Relaxed surfaces of HgZn2Se3 (Cc)

Miller indices refer to the conventional cell with roughly a = 7.2 Å, b = 12.6 Å, c = 7.2 Å, beta = 109.2°. A slab's termination, or an adsorbate's site, needn't be the most stable one. Unless it was free, the lattice is the bulk crystal's, which may come from another functional.

A (010) slab (4 Hg, 12 Se and 8 Zn atoms), relaxed in r2SCAN+rVV10:
24
Lattice="7.0738 0 0 -2.321 6.7028 0 0 0 24.4613" pbc="T T F"
Se 5.896 0.694 6.92
Se 1.371 4.263 7
Hg -0.874 3.153 7.639
Zn 1.489 6.54 7.661
Zn 7.007 0.053 8.976
Se 2.229 0.958 9.038
Zn 2.328 3.436 9.064
Se 4.609 4.327 9.358
Se 5.921 0.988 11.002
Se 1.144 4.089 11.155
Hg 3.444 0.035 11.262
Zn 5.854 3.416 11.28
Hg 6.981 0.035 13.199
Zn 2.317 3.416 13.181
Se 4.68 4.089 13.306
Se 2.384 0.988 13.459
Se 1.072 4.327 15.103
Se 5.766 0.958 15.423
Zn 5.865 3.436 15.397
Zn 3.471 0.053 15.485
Hg 2.662 3.153 16.822
Zn -2.048 6.54 16.8
Se 2.36 0.694 17.541
Se 4.908 4.263 17.461

A (101) slab (10 Hg, 30 Se and 20 Zn atoms), relaxed in r2SCAN+rVV10 with the first 12 atoms held:
60
Lattice="11.5407 0 0 0 12.3345 0 0 0 22.607" pbc="T T F"
Se 7.276 7.174 11.178
Se 1.506 11.328 11.178
Zn 2.872 1.023 11.306
Hg 8.632 1.076 11.277
Se 1.333 2.924 11.322
Se 7.104 3.243 11.322
Hg 2.862 5.091 11.277
Zn 8.642 5.144 11.306
Zn 8.647 9.195 11.316
Zn 2.877 9.307 11.316
Se 1.452 7.336 11.429
Se 7.223 11.166 11.429
Se 1.525 7.169 6.891
Se 7.295 11.332 6.891
Se 7.023 2.878 7.111
Se 1.253 3.289 7.111
Se 7.043 7.423 7.075
Se 1.273 11.078 7.075
Hg 2.346 1.012 7.627
Hg 8.116 5.155 7.627
Zn 8.335 0.983 7.704
Zn 2.565 5.184 7.704
Zn 2.522 9.157 7.736
Zn 8.292 9.345 7.736
Se 10.236 1.008 9.141
Se 4.465 5.16 9.141
Hg 0.102 7.172 9.098
Hg 5.872 11.33 9.098
Zn 0.036 3.085 9.208
Zn 5.806 3.082 9.208
Zn 5.807 7.234 9.171
Zn 0.037 11.268 9.171
Se 4.29 9.155 9.325
Se 10.06 9.346 9.325
Se 4.336 1.143 9.36
Se 10.106 5.024 9.36
Se 4.39 1.008 13.23
Se 10.16 5.159 13.23
Se 10.044 9.115 13.321
Se 4.274 9.386 13.321
Zn 5.779 3.017 13.427
Zn 0.008 3.15 13.427
Zn 0.011 7.172 13.437
Zn 5.781 11.33 13.437
Se 10.166 1.122 13.473
Se 4.396 5.045 13.473
Hg 5.905 7.262 13.491
Hg 0.135 11.24 13.491
Zn 8.239 0.985 14.855
Zn 2.469 5.183 14.855
Zn 2.495 9.208 14.899
Zn 8.266 9.293 14.899
Hg 2.447 1.04 15.016
Hg 8.218 5.128 15.016
Se 7.005 2.905 15.521
Se 1.235 3.262 15.521
Se 1.351 7.195 15.464
Se 7.122 11.306 15.464
Se 7.186 7.371 15.798
Se 1.416 11.131 15.798

A (33-1) slab (10 Hg, 30 Se and 20 Zn atoms), relaxed in r2SCAN+rVV10 with the first 12 atoms held:
60
Lattice="7.1143 0 0 -0.0745 20.0536 0 0 0 22.6225" pbc="T T F"
Se 5.555 4.259 11.169
Se 0.798 7.446 11.21
Zn 0.926 0.04 11.327
Zn 3.277 3.382 11.323
Zn 5.592 6.713 11.296
Hg 0.839 10.096 11.308
Se 5.794 14.287 11.328
Se 3.204 0.936 11.432
Se 3.401 10.789 11.351
Hg 3.281 13.439 11.356
Zn 5.652 16.74 11.352
Se 0.807 17.647 11.453
Se 3.188 0.652 6.876
Se 0.697 17.617 6.91
Se 5.895 3.997 7.044
Se 1.164 7.617 7.116
Se 5.623 14.183 7.149
Se 3.324 10.858 7.187
Hg 3.555 3.094 7.684
Hg 6.034 6.485 7.715
Zn 5.873 16.481 7.716
Zn 1.043 19.851 7.682
Zn 1.238 9.896 7.798
Zn 3.568 13.151 7.773
Se 6.688 10.961 9.142
Hg 1.888 16.832 9.112
Hg 4.378 0.094 9.159
Zn 6.841 3.405 9.205
Zn 2.065 6.758 9.202
Zn 4.395 10.056 9.208
Zn 6.723 13.416 9.175
Se 1.937 14.165 9.18
Se 6.934 0.933 9.328
Se 4.472 17.485 9.348
Se 2.013 4.29 9.407
Se 4.361 7.609 9.381
Se 6.757 0.829 13.247
Se 4.295 17.653 13.218
Se 4.57 7.614 13.333
Zn 4.44 0.063 13.415
Se 2.213 4.153 13.385
Hg 6.722 3.483 13.477
Hg 2.015 6.808 13.534
Zn 4.445 10.063 13.46
Se 6.721 10.988 13.464
Zn 6.74 13.447 13.467
Se 1.932 14.322 13.476
Zn 2.003 16.798 13.48
Zn 3.486 13.12 14.836
Zn 3.742 3.205 14.943
Zn 1.154 9.877 14.9
Hg 5.902 16.522 14.93
Zn 5.964 6.597 14.974
Hg 1.287 19.924 14.954
Se 3.266 10.824 15.438
Se 5.575 14.016 15.519
Se 3.644 0.907 15.559
Se 1.087 17.435 15.643
Se 5.684 4.354 15.728
Se 0.851 7.661 15.723

A (22-1) slab (8 Hg, 24 Se and 16 Zn atoms), relaxed in r2SCAN+rVV10 with the first 17 atoms held:
48
Lattice="7.1143 0 0 -1.2284 13.5384 0 0 0 25.8881" pbc="T T F"
Zn 0.86 0.695 10.669
Se -0.406 11.788 10.915
Zn 4.431 10.945 11.2
Zn 2.08 7.642 11.711
Se 4.358 8.544 11.678
Zn -0.234 4.331 12.242
Se 2.036 5.243 12.205
Se -0.092 1.902 12.591
Hg 4.51 1.068 12.746
Se 3.401 11.987 13.142
Hg 0.839 11.295 13.205
Se 0.798 8.661 13.51
Zn 5.592 7.949 13.705
Se 5.555 5.504 13.951
Zn 3.277 4.661 14.236
Zn 0.926 1.358 14.747
Se 3.204 2.259 14.714
Se -0.031 11.408 6.932
Hg 5.334 9.744 7.244
Se 4.365 7.416 7.257
Se 1.879 4.614 7.762
Zn 2.237 6.936 8.227
Se 6.936 1.216 8.519
Zn -0.024 3.563 8.753
Zn 0.974 10.897 8.995
Se 3.346 11.424 9.088
Zn 4.903 0.226 9.218
Hg 5.627 7.407 9.579
Se 0.994 8.368 9.641
Hg 3.117 4.028 9.976
Se 5.672 4.796 10.207
Se 3.209 1.421 10.476
Zn 4.409 11.673 15.338
Se -0.384 12.52 15.281
Se 4.588 9.185 15.599
Hg 2.026 8.428 15.843
Se 2.267 5.731 16.208
Hg -0.392 5.261 16.264
Se 6.58 2.465 16.407
Zn 4.307 1.453 16.793
Zn 1.159 11.608 16.857
Se 3.256 12.647 17.259
Zn 5.973 8.418 17.367
Hg 1.392 2.555 17.923
Zn 3.842 5.049 17.866
Se 0.884 9.517 17.963
Se 5.764 6.291 18.486
Se 3.651 2.825 18.832
